Relaxed point defects in AlC3Si3N (P3m1)

Each is one defect in a periodic cell, named by the atoms that it adds and removes. Nearby atoms may have rearranged, and its site needn't be the most stable one. Unless it was free, the lattice is the bulk crystal's, which may come from another functional.

Be in place of one Al atom (Al22BeC69N23Si69, charge -1), relaxed in r2SCAN:
184
Lattice="1.5413 8.0088 10.0741 10.7891 8.0088 0 -9.2478 10.6785 0" pbc="T T T"
C 0.001 10.68 1.841
C 1.539 2.668 1.915
C 0 5.339 1.916
C 3.08 5.339 1.915
C -4.621 8.01 1.915
C -1.541 8.008 1.914
C 1.542 8.008 1.914
C 4.623 8.009 1.915
C 7.706 8.007 1.915
C -6.165 10.678 1.915
C -3.084 10.68 1.914
C 3.085 10.68 1.915
C 6.167 10.678 1.916
C 9.248 10.677 1.915
C -4.627 13.348 1.915
C -1.543 13.35 1.914
C 4.627 13.349 1.915
C 7.709 13.348 1.915
C 1.544 13.351 1.915
C -3.085 16.017 1.915
C 0.001 16.017 1.915
C 3.085 16.017 1.915
C 1.542 18.685 1.913
Si -1.54 4.449 2.512
Si 1.539 4.449 2.512
Si -3.076 7.123 2.509
Si 0.001 7.124 2.508
Si 3.077 7.122 2.509
Si 6.162 7.118 2.511
Si -4.618 9.792 2.51
Si -1.517 9.804 2.479
Si 1.518 9.803 2.479
Si 4.619 9.791 2.509
Si 7.706 9.787 2.514
Si 10.788 9.786 2.514
Si 0 12.433 2.479
Si -6.166 12.457 2.514
Si -3.079 12.457 2.507
Si 3.08 12.458 2.507
Si 6.167 12.459 2.511
Si -4.626 15.127 2.511
Si -1.541 15.123 2.509
Si 1.543 15.124 2.511
Si 4.628 15.128 2.511
Si 0 17.795 2.513
Si 3.084 17.796 2.514
C 1.541 4.45 4.435
C 0.001 7.122 4.433
C 3.081 7.12 4.433
C -4.622 9.789 4.434
C -1.538 9.792 4.423
C 1.538 9.793 4.423
C 4.623 9.789 4.434
C 7.707 9.788 4.435
C -6.167 12.457 4.435
C -3.083 12.458 4.432
C 0 12.456 4.423
C 3.082 12.459 4.433
C 6.166 12.458 4.434
C 9.249 12.459 4.434
C -4.626 15.127 4.433
C -1.542 15.127 4.433
C 1.541 15.129 4.434
C 4.625 15.128 4.434
C 7.709 15.129 4.434
C -3.084 17.797 4.434
C -0.002 17.796 4.431
C 3.083 17.797 4.432
C 1.541 20.468 4.432
Si 0 5.343 5.029
Si -1.54 8.017 5.024
Si 1.541 8.017 5.023
Si 4.623 8.009 5.029
Si -3.078 10.678 5.024
Si 0 10.681 5.021
Si 3.078 10.679 5.023
Si 6.165 10.678 5.029
Si 9.248 10.677 5.035
Si -4.624 13.346 5.028
Si -1.538 13.345 5.023
Si 1.537 13.347 5.023
Si 4.622 13.348 5.028
Si 7.707 13.349 5.029
Si -6.166 16.019 5.029
Si -3.083 16.016 5.028
Si 0 16.018 5.033
Si 3.081 16.018 5.033
Si 6.167 16.018 5.029
Si -1.54 18.686 5.034
Si 1.541 18.686 5.032
Si 4.623 18.685 5.034
Si 3.081 21.355 5.035
C 1.542 8.012 6.947
C -3.083 10.68 6.948
C 0 10.682 6.947
C 3.082 10.681 6.947
C 6.168 10.677 6.947
C -4.628 13.346 6.946
C -1.542 13.349 6.947
C 4.624 13.349 6.947
C 7.709 13.347 6.947
C 1.541 13.351 6.946
C 10.79 13.351 6.947
C -6.167 16.016 6.947
C -3.085 16.016 6.946
C 0.002 16.022 6.949
C 3.081 16.022 6.948
C 6.168 16.017 6.948
C 9.25 16.02 6.947
C -4.623 18.687 6.949
C -1.536 18.687 6.948
C 1.541 18.688 6.927
C 4.619 18.687 6.949
C 0.003 21.353 6.948
C 3.079 21.353 6.949
Si 0.001 8.904 7.544
Si 3.085 8.901 7.544
Si -1.542 11.571 7.544
Si 1.541 11.574 7.543
Si 4.627 11.569 7.544
Si 7.714 11.563 7.548
Si -3.086 14.236 7.543
Si 0 14.246 7.545
Si 3.082 14.247 7.546
Si 6.167 14.237 7.545
Si 9.249 14.239 7.545
Si -7.706 16.909 7.544
Si -4.625 16.906 7.545
Si -1.54 16.908 7.547
Si 4.622 16.909 7.547
Si 7.707 16.909 7.544
Si -3.074 19.574 7.548
Si 6.157 19.574 7.547
Si 1.542 22.245 7.548
Si 4.617 22.241 7.548
Si 1.541 16.931 7.576
Si 0.02 19.566 7.577
Si 3.061 19.565 7.577
N 3.086 8.9 9.327
N -1.544 11.573 9.328
N 1.542 11.575 9.328
N 4.626 11.571 9.327
N -3.087 14.238 9.326
N 6.169 14.238 9.327
N 9.251 14.239 9.327
N 0.001 14.252 9.327
N 3.081 14.251 9.328
N -4.625 16.905 9.327
N -1.543 16.908 9.325
N 4.625 16.908 9.325
N 7.707 16.909 9.327
N 10.79 16.91 9.328
N 1.541 16.961 9.336
N -3.071 19.574 9.328
N 0.045 19.553 9.337
N 3.036 19.551 9.338
N 6.153 19.574 9.328
N -1.531 22.24 9.328
N 1.542 22.249 9.325
N 4.614 22.239 9.328
N 3.083 24.918 9.327
Al 1.543 8.009 10.021
Al -0.001 10.684 10.02
Al 3.085 10.682 10.021
Al 7.711 13.34 10.02
Al -1.539 13.36 10.02
Al 1.541 13.362 10.02
Al 4.62 13.358 10.02
Al -3.075 16.022 10.02
Al 6.157 16.023 10.02
Al 9.247 16.018 10.021
Al 0.028 16.062 10.016
Al 3.054 16.061 10.016
Al -4.612 18.686 10.021
Al -1.49 18.692 10.016
Be 1.544 18.69 10.011
Al 4.573 18.692 10.017
Al 7.696 18.691 10.021
Al 0.022 21.312 10.017
Al 3.06 21.312 10.017
Al -3.073 21.353 10.02
Al 6.156 21.353 10.02
Al 1.543 24.016 10.021
Al 4.621 24.018 10.021
